Relaxed structures from a DFT study of a regular O atom near the interface of amorphous Al2O3 on amorphous InGa3Zn2O8

They can include metastable forms and reference structures, such as a clean host or a free molecule. Learned potentials proposed many of the starting structures, and made any amorphous part.

A reaction's end (Al52Ga30HIn10O158Zn20, charge +1), relaxed in HSE06:
271
Lattice="11 0 0 0 11 0 0 0 25.3497" pbc="T T T"
Ga 8.354 3.929 0.213
O 7.811 9.363 0.252
O 0.293 9.905 0.296
In 2.518 3.838 0.357
Zn 7.282 0.266 0.592
Zn 3.609 0.634 0.677
O 5.526 7.186 0.686
Ga 3.454 7.253 0.852
Ga 9.562 9.115 0.921
Ga 5.525 5.21 0.982
O 3.662 5.407 1.084
O 8.909 5.51 1.113
O 1.535 7.686 1.133
O 5.792 3.188 1.201
In 10.941 6.195 1.153
O 8.99 2.889 1.607
O 0.34 1.033 1.735
O 2.987 2.268 1.662
Zn 10.932 2.918 1.661
O 3.306 10.09 1.808
Zn 1.463 9.609 1.886
O 6.253 0.37 2.241
O 9 10.509 2.171
O 0.699 4.555 2.342
O 9.893 7.79 2.306
Ga 6.045 2.129 2.639
O 3.883 7.686 2.732
O 5.916 5.516 2.825
Zn 8.308 6.42 2.753
O 7.21 7.98 3.045
Ga 10.301 0.398 3.118
H 3.153 7.313 3.246
Zn 8.681 3.676 3.288
Ga 2.829 2.04 3.448
In 7.317 9.988 3.434
Ga 5.609 7.273 3.456
Ga 3.847 9.947 3.527
O 0.408 9.859 3.586
O 4.641 2.589 3.868
Ga 10.717 8.109 3.929
O 7.273 2.466 3.967
Zn 4.702 4.63 3.992
Ga 1.271 4.904 4.049
O 1.046 6.843 3.986
O 2.902 0.403 4.215
O 9.986 1.818 4.305
O 8.666 5.25 4.309
O 5.436 9.63 4.337
O 1.766 3.023 4.521
O 3.057 5.307 4.794
O 2.998 8.885 5.045
O 8.582 10.654 4.976
Zn 1.613 10.329 5.121
Ga 8.277 1.494 5.222
O 5.245 7.17 5.27
Zn 2.33 7.093 5.469
Ga 5.457 2.447 5.575
O 9.96 8.026 5.572
O 5.88 4.254 5.667
O 0.456 4.731 5.767
Zn 10.654 2.94 5.851
Ga 4.694 8.82 5.984
O 6.603 1.128 6.11
In 7.785 4.947 6.201
O 8.715 2.833 6.527
In 2.386 3.856 6.498
Zn 4.801 5.802 6.538
Zn 10.622 6.36 6.513
O 4.014 2.455 6.737
In 9.071 9.545 6.712
O 0.583 10.316 6.696
O 4.54 10.411 6.974
O 1.384 7.153 7.189
O 7.046 9.149 7.218
O 0.93 2.494 7.434
Ga 6.295 10.814 7.424
O 9.15 5.694 7.477
O 3.435 5.149 7.707
Zn 1.484 0.63 7.759
O 6.301 5.929 7.77
O 4.221 8.016 7.815
Ga 0.855 8.785 7.767
O 8.843 0.201 8.142
Ga 4.422 1.941 8.441
O 10.12 8.698 8.392
In 8.063 2.201 8.528
O 6.116 1.204 8.699
Ga 3.857 9.775 8.654
Zn 2.913 6.682 8.801
In 6.177 7.819 8.806
O 3.144 0.722 8.855
O 2.043 9.47 8.926
Ga 5.589 4.811 9.14
Ga 0.404 2.744 9.23
O 7.208 3.957 9.263
Zn 8.842 5.102 9.271
O 9.691 3.202 9.55
O 4.482 3.33 9.637
O 5.498 9.738 9.586
O 0.281 0.869 9.683
O 1.614 3.965 9.873
Ga 9.503 7.917 9.925
Ga 9.597 10.99 9.855
O 4.862 6.285 10.028
O 7.778 7.356 10.001
Zn 1.951 0.047 10.367
O 10.069 6.24 10.373
Zn 6.286 0.271 10.577
O 8.216 1.05 10.589
O 2.049 6.93 10.603
Ga 3.09 3.362 10.851
O 9.833 9.486 10.965
In 0.717 5.395 11.232
O 3.015 9.794 11.327
O 2.455 1.75 11.5
In 9.17 2.632 11.711
Zn 7.88 6.339 11.773
Ga 4.484 6.356 11.843
Ga 2.211 8.282 11.89
O 5.33 1.033 12.083
O 10.998 3.557 12.097
O 3.591 4.662 12.066
O 8.218 4.481 12.164
O 6.114 6.924 12.447
Zn 3.7 0.138 12.55
O 10.312 1.058 12.799
Ga 1.089 1.54 12.797
Ga 9.89 9.129 12.847
O 3.5 7.47 12.983
O 8.527 7.883 12.958
O 0.648 8.334 12.987
O 0.679 5.661 13.314
Ga 6.215 1.862 13.429
O 1.99 0.056 13.509
O 8.059 2.111 13.623
Ga 6.776 8.264 13.572
O 6.022 3.673 13.688
Zn 4.142 4.118 13.802
Al 7.847 4.107 13.849
O 6.583 10.055 13.799
Al 0.178 4.075 13.88
O 1.4 2.793 14.04
Al 0.733 7.083 14.289
O 9.739 10.039 14.437
Ga 9.466 0.953 14.579
O 9.55 4.035 14.607
O 7.524 5.624 14.806
Al 3.769 7.517 14.841
O 4.231 5.72 15.016
O 5.547 1.373 15.135
O 5.8 7.629 15.107
O 3.421 9.32 15.095
Al 2.053 10.486 15.151
O 2.123 6.83 15.281
O 10.359 7.301 15.334
Al 6.505 10.854 15.338
O 3.338 3.444 15.527
Al 5.903 5.807 15.634
Al 8.802 6.509 15.747
Al 1.526 2.524 15.818
O 0.866 4.311 15.847
O 8.1 0.387 15.917
O 10.58 1.922 15.871
Al 2.566 5.148 15.857
Al 9.992 9.014 15.945
O 2.345 0.968 16.048
O 0.724 9.666 16.035
O 8.308 8.235 16.093
Al 4.841 2.712 16.186
Al 9.862 3.574 16.384
O 5.87 4.143 16.488
O 5.785 9.813 16.536
Al 6.642 8.227 16.748
Al 4.119 9.369 16.744
O 9.06 5.197 16.941
O 8.171 2.889 16.962
O 4.103 7.653 17.003
O 6.756 6.387 17.181
Al 7.39 4.439 17.365
Al 8.059 1.228 17.479
O 2.652 5.314 17.601
O 2.962 10.211 17.643
O 4.404 1.96 17.675
O 1.643 2.589 17.762
Al 1.213 9.64 17.769
Al 2.779 1.041 17.914
Al 2.939 6.984 18.14
O 10.284 9.14 18.101
O 10.429 3.495 18.189
O 1.489 7.976 18.24
O 6.635 0.635 18.335
Al 1.287 4.352 18.346
O 9.466 0.841 18.476
Al 0.028 1.825 18.52
O 6.933 8.544 18.475
O 0.995 0.236 18.574
O 0.225 5.75 18.605
Al 9.564 5.083 18.946
Al 7.348 6.844 18.935
Al 10.844 7.459 18.952
O 7.604 4.799 19.087
O 9.093 6.885 19.071
Al 5.235 1.565 19.22
Al 9.557 10.273 19.333
Al 6.473 10.078 19.383
O 4.811 9.377 19.624
O 3.497 0.947 19.67
O 3.571 6.798 19.758
O 6.063 2.922 20.139
O 1.99 4.257 20.064
O 6.068 6.457 20.105
O 0.572 1.921 20.236
O 8.063 10.095 20.211
Al 1.074 0.177 20.468
Al 6.244 4.712 20.524
O 5.821 0.472 20.628
Al 5.002 7.851 20.603
O 2.18 9.765 20.583
O 9.868 4.727 20.674
O 0.261 7.525 20.676
Al 3.861 10.472 20.664
Al 3.04 5.509 20.815
O 10.529 10.353 20.767
Al 1.4 3.05 21.233
O 4.462 4.603 21.393
Al 6.682 1.825 21.474
Al 0.126 5.852 21.523
Al 1.804 8.171 21.514
O 6.323 8.635 21.595
O 3.675 8.232 21.838
O 1.887 6.273 21.903
Al 7.701 9.595 21.872
O 8.35 2.36 21.975
O 7.271 4.882 22.04
Al 8.961 4.227 22.14
O 2.766 2.453 22.247
O 1.088 0.424 22.27
O 0.499 3.995 22.378
O 3.999 10.947 22.476
Al 4.227 3.368 22.635
Al 10.708 10.199 22.579
O 9.178 9.073 22.71
O 7.214 0.114 22.85
O 5.709 2.422 22.842
O 9.869 6.046 22.773
Al 2.561 0.829 23.033
O 0.894 8.852 23.022
Al 6.637 5.777 23.438
O 5.078 6.43 23.402
Al 4.298 7.953 23.426
Al 8.544 1.388 23.471
Al 9.309 7.49 23.532
Al 5.476 10.824 23.477
O 10.038 0.489 23.883
O 9.326 3.767 23.94
Al 0.089 3.971 24.047
O 7.642 7.121 24.038
O 5.454 9.169 24.126
O 4.114 3.44 24.4
O 2.955 8.045 24.575
O 2.173 0.552 24.698
Al 5.776 2.604 24.757
O 6.671 4.594 24.828
Al 1.123 8.414 24.752
O 5.245 0.825 24.933
O 7.583 1.938 24.864
O 0.975 5.15 24.985
O 10.324 7.742 24.973
O 0.595 2.608 25.062
Al 6.613 8.184 25.051
Al 0.455 0.758 25.23

A reaction's end (Al52Ga30HIn10O158Zn20, charge +1), relaxed in HSE06:
271
Lattice="11 0 0 0 11 0 0 0 25.3497" pbc="T T T"
Ga 8.351 3.906 0.2
O 7.875 9.367 0.216
O 0.277 9.899 0.295
In 2.57 3.895 0.376
Zn 7.533 0.301 0.661
Zn 3.594 0.629 0.661
O 5.603 7.212 0.653
Ga 5.567 5.292 0.92
Ga 9.584 9.088 0.928
Ga 3.46 7.356 1.005
O 3.707 5.472 1.098
O 8.899 5.484 1.105
In 10.918 6.189 1.128
O 5.808 3.197 1.197
O 1.504 7.687 1.181
O 2.974 2.282 1.647
O 8.986 2.848 1.591
Zn 10.94 2.898 1.631
O 3.248 10.079 1.745
O 0.345 1.011 1.76
Zn 1.41 9.637 1.911
O 6.303 0.353 2.169
O 8.991 10.53 2.155
O 9.889 7.772 2.317
O 0.611 4.558 2.351
Ga 6.081 2.089 2.59
Zn 8.254 6.392 2.727
O 6.027 5.552 2.767
O 3.945 7.792 2.793
Ga 10.288 0.395 3.143
O 7.239 7.993 3.096
Zn 8.707 3.663 3.26
Ga 2.858 1.956 3.422
Ga 5.606 7.298 3.435
Ga 3.782 9.695 3.45
In 7.264 9.993 3.435
H 3.227 6.322 3.558
O 0.356 9.837 3.619
O 4.671 2.512 3.835
Zn 4.809 4.522 3.796
O 7.278 2.461 3.951
Ga 1.234 4.912 4.016
Ga 10.649 8.103 3.97
O 2.862 0.295 4.137
O 3.131 5.508 4.105
O 9.989 1.824 4.338
O 8.693 5.23 4.293
O 0.903 6.8 4.266
O 5.382 9.719 4.357
O 1.97 3.127 4.499
O 8.547 10.674 4.952
Zn 1.614 10.282 5.142
Ga 8.245 1.497 5.224
O 2.958 8.817 5.175
O 5.328 7.219 5.29
Ga 5.444 2.433 5.55
O 5.851 4.258 5.574
O 9.845 8.04 5.603
Zn 2.292 7.045 5.691
O 0.455 4.659 5.758
Zn 10.553 2.948 5.905
Ga 4.702 8.863 5.969
O 6.582 1.142 6.141
In 7.766 4.945 6.141
Zn 10.584 6.34 6.433
O 8.652 2.856 6.536
In 2.302 3.721 6.519
Zn 4.864 5.786 6.462
In 8.992 9.57 6.692
O 0.501 10.347 6.675
O 4.03 2.52 6.76
O 4.531 10.43 7.016
O 3.085 5.528 7.061
O 6.994 9.147 7.236
O 0.887 2.44 7.447
O 9.114 5.683 7.438
O 1.168 7.209 7.358
Ga 6.287 10.833 7.481
Zn 1.473 0.577 7.79
O 6.247 5.856 7.79
Ga 0.719 8.873 7.815
O 4.176 8.033 7.889
O 8.748 0.245 8.1
Ga 4.427 1.96 8.453
O 10.006 8.925 8.518
In 8.059 2.226 8.555
O 6.107 1.253 8.736
Zn 2.78 6.767 8.695
Ga 3.84 9.795 8.681
In 6.13 7.813 8.812
O 3.14 0.772 8.881
O 1.991 9.573 8.886
Ga 0.404 2.722 9.258
Ga 5.694 4.824 9.259
Zn 8.883 5.125 9.251
O 7.265 3.961 9.41
O 9.705 3.219 9.545
O 4.404 3.452 9.526
O 5.51 9.771 9.591
O 0.25 0.851 9.682
O 1.618 3.99 9.814
Ga 9.574 10.929 9.786
O 4.849 6.275 10.031
O 7.742 7.308 9.99
Ga 9.445 7.945 9.977
O 10.09 6.282 10.334
Zn 1.942 0.08 10.389
Zn 6.315 0.278 10.598
O 8.236 1.039 10.576
O 2.061 6.937 10.584
Ga 3.075 3.393 10.834
O 9.772 9.499 11.021
In 0.711 5.414 11.216
O 3.019 9.792 11.295
O 2.442 1.78 11.478
In 9.182 2.625 11.711
Zn 7.851 6.325 11.795
Ga 4.46 6.373 11.841
Ga 2.2 8.29 11.883
O 5.327 1.052 12.077
O 0.016 3.571 12.073
O 3.592 4.664 12.062
O 8.246 4.487 12.176
O 6.094 6.939 12.443
Zn 3.727 0.111 12.545
O 10.328 1.082 12.824
Ga 1.107 1.545 12.807
Ga 9.874 9.131 12.878
O 3.484 7.484 12.982
O 8.515 7.873 12.968
O 0.645 8.345 12.983
O 0.676 5.676 13.299
Ga 6.217 1.872 13.43
O 2.019 0.058 13.495
O 8.061 2.115 13.617
Ga 6.769 8.271 13.578
O 6.028 3.684 13.672
Zn 4.147 4.124 13.802
O 6.579 10.065 13.792
Al 0.189 4.087 13.872
Al 7.859 4.106 13.853
O 1.417 2.809 14.032
Al 0.737 7.093 14.287
O 9.742 10.046 14.46
Ga 9.476 0.963 14.593
O 9.562 4.032 14.602
O 7.53 5.628 14.802
Al 3.773 7.525 14.849
O 4.238 5.728 15.01
O 5.549 1.381 15.131
O 5.806 7.634 15.109
O 3.441 9.33 15.089
Al 2.072 10.493 15.148
O 2.127 6.836 15.277
O 10.365 7.309 15.332
Al 6.511 10.863 15.337
O 3.347 3.455 15.527
Al 5.911 5.814 15.634
Al 8.807 6.518 15.744
Al 1.535 2.538 15.816
O 0.875 4.324 15.832
O 8.101 0.405 15.915
O 10.596 1.933 15.873
Al 2.572 5.158 15.859
O 2.355 0.981 16.036
Al 10.006 9.018 15.972
O 0.745 9.668 16.024
O 8.316 8.24 16.093
Al 4.848 2.72 16.187
Al 9.872 3.582 16.384
O 5.88 4.149 16.482
O 5.8 9.815 16.532
Al 4.135 9.374 16.746
Al 6.657 8.233 16.757
O 9.069 5.205 16.934
O 8.179 2.896 16.962
O 4.101 7.657 16.997
O 6.764 6.393 17.181
Al 7.4 4.448 17.365
Al 8.06 1.235 17.485
O 2.661 5.322 17.602
O 2.973 10.222 17.628
O 4.413 1.965 17.672
O 1.654 2.6 17.755
Al 1.23 9.648 17.758
Al 2.788 1.05 17.91
Al 2.945 6.992 18.148
O 10.287 9.149 18.074
O 10.442 3.503 18.184
O 1.495 7.987 18.236
O 6.641 0.631 18.337
Al 1.297 4.359 18.354
O 9.479 0.85 18.464
Al 0.039 1.832 18.514
O 6.946 8.547 18.482
O 1.008 0.24 18.562
O 0.233 5.759 18.592
Al 9.575 5.091 18.947
Al 7.356 6.848 18.946
Al 10.858 7.463 18.956
O 7.618 4.808 19.084
O 9.104 6.894 19.075
Al 5.245 1.563 19.216
Al 9.573 10.285 19.322
Al 6.479 10.067 19.411
O 4.807 9.373 19.621
O 3.5 0.952 19.663
O 3.564 6.811 19.769
O 6.077 2.92 20.13
O 1.992 4.266 20.069
O 6.063 6.453 20.099
O 0.589 1.922 20.226
O 8.086 10.128 20.208
Al 1.097 0.175 20.459
Al 6.249 4.709 20.522
O 5.817 0.472 20.625
Al 5.007 7.854 20.619
O 2.201 9.762 20.583
O 9.892 4.725 20.667
O 0.289 7.519 20.677
O 10.556 10.341 20.75
Al 3.877 10.483 20.665
Al 3.051 5.513 20.823
Al 1.413 3.046 21.235
O 4.472 4.6 21.38
Al 6.688 1.823 21.474
Al 0.149 5.845 21.526
Al 1.83 8.171 21.526
O 6.363 8.652 21.535
O 1.903 6.268 21.921
O 3.692 8.226 21.873
Al 7.726 9.61 21.866
O 8.362 2.362 21.961
O 7.29 4.886 22.024
Al 8.979 4.228 22.133
O 2.78 2.456 22.25
O 1.099 0.43 22.255
O 0.508 3.986 22.381
O 4.008 10.951 22.47
Al 4.238 3.378 22.636
Al 10.733 10.197 22.571
O 9.204 9.078 22.695
O 7.219 0.127 22.836
O 5.723 2.441 22.836
O 9.886 6.043 22.764
Al 2.571 0.828 23.032
O 0.92 8.852 23.035
Al 6.659 5.785 23.419
O 5.096 6.425 23.379
Al 8.553 1.389 23.453
Al 9.336 7.494 23.515
Al 4.294 7.936 23.478
Al 5.478 10.838 23.49
O 10.043 0.486 23.872
O 9.337 3.762 23.932
O 7.666 7.134 24
Al 0.103 3.945 24.051
O 5.481 9.172 24.1
O 4.127 3.479 24.396
O 2.975 8.048 24.648
O 2.155 0.538 24.684
Al 5.769 2.598 24.76
O 6.688 4.599 24.806
Al 1.149 8.412 24.776
O 5.189 0.862 24.902
O 7.594 1.929 24.857
O 0.989 5.124 24.995
O 10.345 7.723 24.965
Al 6.66 8.213 25.02
O 0.577 2.584 25.069
Al 0.452 0.747 25.229
